Relaxed surfaces of Ti3Zn3N (Fd-3m)

Miller indices refer to the conventional cell with roughly a = 11.4 Å. A slab's termination, or an adsorbate's site, needn't be the most stable one. Unless it was free, the lattice is the bulk crystal's, which may come from another functional.

A (100) slab (8 N, 24 Ti and 24 Zn atoms), relaxed in r2SCAN with the first 28 atoms held:
56
Lattice="8.0601 0 0 0 8.0601 0 0 0 25.3037" pbc="T T F"
Zn 0.743 0 6.223
Zn 3.288 0 6.223
Ti 6.045 0 6.318
Zn 2.015 2.004 6.745
Zn 2.015 6.056 6.745
N 6.045 1.934 6.961
N 6.045 6.126 6.961
Zn 0.674 4.03 7.173
Zn 3.356 4.03 7.173
Ti 6.045 4.03 7.375
Ti 4.518 1.488 8.116
Ti 7.572 1.488 8.116
Ti 4.518 6.572 8.116
Ti 7.572 6.572 8.116
Ti 2.015 0 9.043
Zn 2.015 2.673 9.152
Zn 2.015 5.387 9.152
N 0 0 9.58
N 4.03 0 9.58
Zn 0 4.03 9.58
Zn 4.03 4.03 9.58
Zn 6.045 2.676 10.047
Zn 6.045 5.384 10.047
Ti 6.045 0 10.209
Ti 0.562 1.453 11.004
Ti 3.468 1.453 11.004
Ti 0.562 6.607 11.004
Ti 3.468 6.607 11.004
Ti 2.015 4.03 11.878
Zn 4.687 4.03 11.971
Zn 7.403 4.03 11.971
N 2.015 1.994 12.432
Zn 6.045 2.002 12.435
N 2.015 6.066 12.432
Zn 6.045 6.058 12.435
Zn 4.684 0 12.945
Zn 7.406 0 12.945
Ti 2.015 0 12.989
Ti 0.547 2.516 13.863
Ti 3.483 2.516 13.863
Ti 0.547 5.544 13.863
Ti 3.483 5.544 13.863
Ti 6.045 4.03 14.559
Zn 6.045 1.323 14.891
Zn 6.045 6.737 14.891
N 4.043 4.03 15.145
N 8.047 4.03 15.145
Zn 0.096 0 15.372
Zn 3.934 0 15.372
Ti 2.015 4.03 15.74
Zn 2.015 1.372 16.046
Zn 2.015 6.688 16.046
Ti 4.456 2.672 16.55
Ti 7.634 2.672 16.55
Ti 4.456 5.388 16.55
Ti 7.634 5.388 16.55

A (100) slab (8 N, 24 Ti and 24 Zn atoms), relaxed in r2SCAN with the first 28 atoms held:
56
Lattice="8.0601 0 0 0 8.0601 0 0 0 25.3037" pbc="T T F"
Ti 4.459 2.671 6.26
Ti 7.631 2.671 6.26
Ti 4.459 5.389 6.26
Ti 7.631 5.389 6.26
Zn 2.015 1.371 6.778
Zn 2.015 6.689 6.778
Ti 2.015 4.03 7.055
Zn 0.093 0 7.461
Zn 3.937 0 7.461
N 4.042 4.03 7.662
N 8.049 4.03 7.662
Zn 6.045 1.321 7.929
Zn 6.045 6.739 7.929
Ti 6.045 4.03 8.251
Ti 0.552 2.526 8.95
Ti 3.478 2.526 8.95
Ti 0.552 5.534 8.95
Ti 3.478 5.534 8.95
Ti 2.015 0 9.745
Zn 4.691 0 9.907
Zn 7.399 0 9.907
N 2.015 2.015 10.375
Zn 6.045 2.015 10.375
N 2.015 6.045 10.375
Zn 6.045 6.045 10.375
Zn 4.691 4.03 10.842
Zn 7.399 4.03 10.842
Ti 2.015 4.03 11.004
Ti 0.531 1.472 11.791
Ti 3.499 1.472 11.791
Ti 0.531 6.588 11.791
Ti 3.499 6.588 11.791
Ti 6.045 0 12.679
Zn 6.045 2.668 12.76
Zn 6.045 5.392 12.76
N 0.011 0 13.226
N 4.019 0 13.226
Zn 4.045 4.03 13.249
Zn 8.045 4.03 13.249
Zn 2.015 2.674 13.643
Zn 2.015 5.386 13.643
Ti 2.015 0 13.731
Ti 4.512 1.49 14.697
Ti 7.578 1.49 14.697
Ti 4.512 6.57 14.697
Ti 7.578 6.57 14.697
Ti 6.045 4.03 15.446
Zn 0.679 4.03 15.642
Zn 3.351 4.03 15.642
N 6.045 1.942 15.848
N 6.045 6.118 15.848
Zn 2.015 2.001 16.054
Zn 2.015 6.059 16.054
Ti 6.045 0 16.482
Zn 0.744 0 16.59
Zn 3.286 0 16.59

A (100) slab with H added as an adsorbate (1 H, 8 N, 24 Ti and 24 Zn atoms), relaxed in r2SCAN with the first 28 atoms held:
57
Lattice="8.0601 0 0 0 8.0601 0 0 0 25.3037" pbc="T T F"
Zn 0.743 0 6.223
Zn 3.288 0 6.223
Ti 6.045 0 6.318
Zn 2.015 2.004 6.745
Zn 2.015 6.056 6.745
N 6.045 1.934 6.961
N 6.045 6.126 6.961
Zn 0.674 4.03 7.173
Zn 3.356 4.03 7.173
Ti 6.045 4.03 7.375
Ti 4.518 1.488 8.116
Ti 7.572 1.488 8.116
Ti 4.518 6.572 8.116
Ti 7.572 6.572 8.116
Ti 2.015 0 9.043
Zn 2.015 2.673 9.152
Zn 2.015 5.387 9.152
N 0 0 9.58
N 4.03 0 9.58
Zn 0 4.03 9.58
Zn 4.03 4.03 9.58
Zn 6.045 2.676 10.047
Zn 6.045 5.384 10.047
Ti 6.045 0 10.209
Ti 0.562 1.453 11.004
Ti 3.468 1.453 11.004
Ti 0.562 6.607 11.004
Ti 3.468 6.607 11.004
Ti 2.014 4.03 11.877
Zn 4.681 4.03 11.974
Zn 7.403 4.03 11.974
N 2.013 1.995 12.431
Zn 6.042 2.006 12.432
N 2.013 6.065 12.431
Zn 6.042 6.054 12.432
Zn 4.683 0 12.947
Zn 7.402 0 12.938
Ti 2.014 0 12.988
Ti 0.549 2.518 13.87
Ti 3.476 2.506 13.874
Ti 0.549 5.542 13.87
Ti 3.476 5.554 13.874
Ti 6.054 4.03 14.549
Zn 6.051 1.322 14.875
Zn 6.051 6.738 14.875
N 4.045 4.03 15.119
N 0.001 4.03 15.155
Zn 0.098 0 15.356
Zn 3.965 0 15.405
Ti 2.023 4.03 15.784
Zn 2.016 1.357 16.016
Zn 2.016 6.703 16.016
Ti 4.457 2.685 16.542
Ti 7.619 2.664 16.546
Ti 4.457 5.375 16.542
Ti 7.619 5.397 16.546
H 3.346 4.03 17.422

A (100) slab with H added as an adsorbate (1 H, 8 N, 24 Ti and 24 Zn atoms), relaxed in r2SCAN with the first 28 atoms held:
57
Lattice="8.0601 0 0 0 8.0601 0 0 0 25.3037" pbc="T T F"
Zn 0.743 0 6.223
Zn 3.288 0 6.223
Ti 6.045 0 6.318
Zn 2.015 2.004 6.745
Zn 2.015 6.056 6.745
N 6.045 1.934 6.961
N 6.045 6.126 6.961
Zn 0.674 4.03 7.173
Zn 3.356 4.03 7.173
Ti 6.045 4.03 7.375
Ti 4.518 1.488 8.116
Ti 7.572 1.488 8.116
Ti 4.518 6.572 8.116
Ti 7.572 6.572 8.116
Ti 2.015 0 9.043
Zn 2.015 2.673 9.152
Zn 2.015 5.387 9.152
N 0 0 9.58
N 4.03 0 9.58
Zn 0 4.03 9.58
Zn 4.03 4.03 9.58
Zn 6.045 2.676 10.047
Zn 6.045 5.384 10.047
Ti 6.045 0 10.209
Ti 0.562 1.453 11.004
Ti 3.468 1.453 11.004
Ti 0.562 6.607 11.004
Ti 3.468 6.607 11.004
Ti 2.015 4.032 11.88
Zn 4.686 4.03 11.973
Zn 7.404 4.03 11.973
N 2.015 1.998 12.437
Zn 6.045 2.004 12.435
N 2.015 6.062 12.436
Zn 6.045 6.058 12.424
Zn 4.681 0.002 12.935
Zn 7.409 0.002 12.935
Ti 2.015 0.002 12.988
Ti 0.544 2.519 13.86
Ti 3.486 2.519 13.86
Ti 0.545 5.541 13.867
Ti 3.485 5.541 13.867
Ti 6.045 4.024 14.571
Zn 6.045 6.747 14.843
Zn 6.045 1.32 14.887
N 4.049 4.055 15.178
N 8.041 4.055 15.178
Zn 0.101 8.04 15.351
Zn 3.929 8.04 15.351
Ti 2.015 4.014 15.743
Zn 2.015 1.355 16.021
Zn 2.015 6.662 16.045
Ti 4.431 2.636 16.532
Ti 7.66 2.636 16.532
Ti 4.583 5.382 16.615
Ti 7.507 5.382 16.615
H 6.045 5.87 17.69
